Relaxed structures: Im-3m Cs(100) on Fd-3m HfMo2(100)

4 cells of Cs(100) on 5 of HfMo2(100), with [010] along [01-3]; the film is strained by −3.3% and −3.3% in the plane and +2.0% along its normal. The learned potential PET-MAD placed the film on the substrate, for up to three pairs of terminations. DFT then relaxed up to 6 Å on each side of the interface, with the rest of the substrate held and the rest of the film rigid, and the same atoms of each slab alone.

The interface (Cs16Hf35Mo70), relaxed in r2SCAN+rVV10:
121
Lattice="5.3282 10.6565 0 -10.6565 5.3282 0 0 0 38.4" pbc="T T F"
Hf -5.304 2.668 7.006
Hf 0.024 2.668 7.006
Hf -5.304 7.996 7.006
Hf 0.024 7.996 7.006
Hf -5.304 13.325 7.006
Mo -7.994 6.585 7.75
Mo -2.666 6.585 7.75
Mo 2.662 6.585 7.75
Mo -2.666 11.913 7.75
Mo 2.662 11.913 7.75
Mo -7.985 4.07 7.751
Mo -2.657 4.07 7.751
Mo -7.985 9.398 7.751
Mo -2.657 9.398 7.751
Mo 2.672 9.398 7.751
Hf -10.647 5.331 8.675
Hf -5.319 5.331 8.675
Hf 0.009 5.331 8.675
Hf -5.319 10.659 8.675
Hf 0.009 10.659 8.675
Mo -3.992 2.664 9.595
Mo -1.323 2.664 9.589
Mo -9.321 7.992 9.595
Mo -6.651 7.992 9.589
Mo -3.992 7.992 9.595
Mo -1.323 7.992 9.589
Mo 1.336 7.993 9.595
Mo -6.651 13.32 9.589
Mo -3.992 13.321 9.595
Mo -1.323 13.32 9.589
Hf -7.989 5.329 10.511
Hf -2.661 5.329 10.511
Hf -7.989 10.658 10.511
Hf -2.661 10.658 10.511
Hf 2.667 10.658 10.511
Mo 0.001 1.327 11.45
Mo -5.327 3.995 11.449
Mo 0.001 3.995 11.449
Mo -5.327 6.656 11.45
Mo 0.001 6.656 11.45
Mo -5.327 9.323 11.449
Mo 0.001 9.323 11.449
Mo -5.327 11.984 11.45
Mo 0.001 11.984 11.45
Mo -5.327 14.652 11.449
Hf -2.664 2.664 12.383
Hf -7.992 7.992 12.383
Hf -2.664 7.992 12.383
Hf 2.664 7.992 12.383
Hf -2.664 13.321 12.383
Mo -9.324 5.328 13.325
Mo -6.66 5.328 13.325
Mo -3.996 5.328 13.325
Mo -1.332 5.328 13.325
Mo 1.332 5.328 13.325
Mo -6.66 10.656 13.325
Mo -3.996 10.656 13.325
Mo -1.332 10.656 13.325
Mo 1.332 10.656 13.325
Mo 3.996 10.656 13.325
Hf -5.327 2.664 14.262
Hf -0.001 2.664 14.26
Hf -5.328 7.992 14.258
Hf 0 7.991 14.261
Hf -5.33 13.319 14.261
Mo -2.663 1.335 15.203
Mo -2.663 3.992 15.208
Mo -7.992 6.662 15.201
Mo -2.662 6.663 15.203
Mo 2.661 6.663 15.207
Mo -7.997 9.32 15.201
Mo -2.665 9.321 15.2
Mo 2.662 9.319 15.203
Mo -2.663 11.994 15.207
Mo -2.665 14.646 15.206
Hf -0.003 0.001 16.113
Hf -5.325 5.33 16.115
Hf -0.002 5.327 16.119
Hf -5.332 10.654 16.113
Hf 0.002 10.655 16.112
Mo -3.978 2.667 17.111
Mo -1.34 2.665 17.12
Mo -9.316 7.995 17.106
Mo -6.67 7.992 17.106
Mo -3.987 7.991 17.108
Mo -1.342 7.989 17.11
Mo 1.335 7.988 17.122
Mo 3.975 7.988 17.108
Mo -3.989 13.318 17.116
Mo -1.336 13.322 17.12
Hf -7.997 5.339 17.959
Hf -2.665 5.337 17.973
Hf -7.995 10.641 17.97
Hf -2.661 10.641 17.959
Hf 2.662 10.653 17.969
Mo -0.057 1.161 18.835
Mo -5.375 4.18 18.818
Mo -0.036 4.174 18.848
Mo -5.31 6.503 18.842
Mo -5.346 9.482 18.84
Mo 0.056 9.484 18.833
Mo -5.293 11.805 18.809
Mo -0.049 11.815 18.814
Mo -5.282 14.819 18.813
Mo 0.034 6.474 18.852
Cs -2.852 2.744 21.148
Cs -8.072 7.803 21.125
Cs 2.86 7.87 21.147
Cs -2.588 8.179 21.141
Cs -2.681 13.283 21.383
Cs -0.076 5.259 23.795
Cs -5.417 7.846 24.691
Cs 2.396 10.585 24.705
Cs -4.157 3.895 27.712
Cs -9.485 6.559 27.712
Cs -1.493 9.223 27.712
Cs -6.821 11.887 27.712
Cs -0.16 5.231 30.852
Cs -5.489 7.895 30.852
Cs 2.504 10.559 30.852
Cs -2.825 13.223 30.852

The strained slab of Im-3m Cs(100) alone (Cs16), relaxed in r2SCAN+rVV10:
16
Lattice="5.3282 10.6565 0 -10.6565 5.3282 0 0 0 23.04" pbc="T T F"
Cs -4.218 3.886 6.785
Cs -9.544 6.584 6.816
Cs -1.543 9.234 6.79
Cs -6.87 11.896 6.779
Cs -5.537 7.882 10.033
Cs 2.438 10.519 10.038
Cs -0.203 5.233 10.053
Cs -2.878 13.216 10.056
Cs -4.211 3.862 13.121
Cs -9.539 6.526 13.121
Cs -1.547 9.19 13.121
Cs -6.875 11.854 13.121
Cs -0.214 5.198 16.261
Cs -5.543 7.862 16.261
Cs 2.45 10.526 16.261
Cs -2.878 13.19 16.261

The interface (Cs16Hf35Mo70), relaxed in r2SCAN+rVV10:
121
Lattice="5.3282 10.6565 0 -10.6565 5.3282 0 0 0 38.4" pbc="T T F"
Mo -7.984 4.164 7.206
Mo -2.656 4.164 7.206
Mo -7.984 6.458 7.227
Mo -2.656 6.458 7.227
Mo 2.673 6.458 7.227
Mo -7.984 9.493 7.206
Mo -2.656 9.493 7.206
Mo 2.672 9.493 7.206
Mo -2.656 11.786 7.227
Mo 2.673 11.786 7.227
Hf -10.646 5.33 8.081
Hf -5.318 5.33 8.081
Hf 0.011 5.33 8.081
Hf -5.318 10.658 8.081
Hf 0.011 10.658 8.081
Mo -3.995 2.67 8.937
Mo -1.319 2.666 8.939
Mo 1.333 2.67 8.937
Mo -6.647 7.994 8.939
Mo -3.995 7.999 8.937
Mo -1.319 7.994 8.939
Mo 1.333 7.999 8.937
Mo -6.647 13.322 8.939
Mo -3.995 13.327 8.937
Mo -1.319 13.322 8.939
Hf -7.987 5.327 9.923
Hf -2.658 5.327 9.923
Hf -7.987 10.655 9.923
Hf -2.658 10.655 9.923
Hf 2.67 10.655 9.923
Mo 0.003 1.328 10.815
Mo -5.325 3.996 10.821
Mo 0.003 3.996 10.821
Mo -5.325 6.657 10.815
Mo 0.003 6.657 10.815
Mo -5.325 9.324 10.821
Mo 0.003 9.324 10.821
Mo -5.325 11.985 10.815
Mo 0.003 11.985 10.815
Mo -5.325 14.652 10.821
Hf -2.664 2.665 11.764
Hf -7.992 7.994 11.764
Hf -2.664 7.994 11.764
Hf 2.665 7.994 11.764
Hf -2.664 13.322 11.764
Mo -9.324 5.328 12.7
Mo -6.66 5.328 12.7
Mo -3.996 5.328 12.7
Mo -1.332 5.328 12.7
Mo 1.332 5.328 12.7
Mo -6.66 10.656 12.7
Mo -3.996 10.656 12.7
Mo -1.332 10.656 12.7
Mo 1.332 10.656 12.7
Mo 3.996 10.656 12.7
Hf -5.328 2.664 13.642
Hf 0 2.664 13.642
Hf -5.328 7.992 13.642
Hf 0 7.992 13.642
Hf -5.328 13.321 13.642
Mo -7.995 3.999 14.573
Mo -2.657 3.996 14.572
Mo -7.987 6.663 14.576
Mo -2.657 6.657 14.574
Mo 2.667 6.659 14.574
Mo -7.988 9.323 14.585
Mo -2.667 9.323 14.58
Mo 2.657 9.329 14.57
Mo -2.669 11.987 14.577
Mo 2.659 11.989 14.57
Hf -0.004 0.003 15.515
Hf -5.322 5.316 15.514
Hf 0.013 5.33 15.524
Hf -5.33 10.663 15.521
Hf -0.015 10.66 15.527
Mo 1.311 7.995 16.447
Mo -4.001 2.658 16.454
Mo -1.315 2.663 16.453
Mo 1.34 2.68 16.474
Mo -6.641 7.994 16.477
Mo -4.01 7.985 16.461
Mo -1.326 7.997 16.467
Mo 3.994 8.001 16.453
Mo -4.009 13.322 16.459
Mo -1.336 13.3 16.457
Hf 2.633 10.666 17.342
Hf -7.991 5.324 17.354
Hf -2.634 5.311 17.352
Hf -7.982 10.673 17.362
Hf -2.68 10.653 17.36
Mo 0.013 1.301 18.302
Mo -5.298 3.953 18.329
Mo -5.321 6.543 18.29
Mo -5.357 14.688 18.33
Mo 0.047 4.11 18.377
Mo 0.034 6.596 18.377
Mo -0.083 9.406 18.383
Mo -5.345 9.475 18.358
Mo -5.319 11.923 18.393
Mo -0.028 11.897 18.402
Hf -2.61 2.658 18.993
Hf -2.745 7.937 18.982
Hf -7.937 7.984 19.027
Hf 2.619 8.045 18.968
Hf -2.681 13.334 19.017
Cs -10.321 5.627 21.527
Cs -2.875 10.492 21.455
Cs -7.388 10.875 21.482
Cs -5.415 4.971 21.554
Cs -0.922 5.389 21.826
Cs 1.271 10.618 21.847
Cs -6.391 7.952 24.364
Cs -3.924 13.358 24.401
Cs 0.184 1.322 27.156
Cs -5.144 3.986 27.156
Cs 2.848 6.65 27.156
Cs -2.48 9.314 27.156
Cs -1.148 5.322 30.296
Cs -6.476 7.986 30.296
Cs 1.516 10.65 30.296
Cs -3.812 13.315 30.296
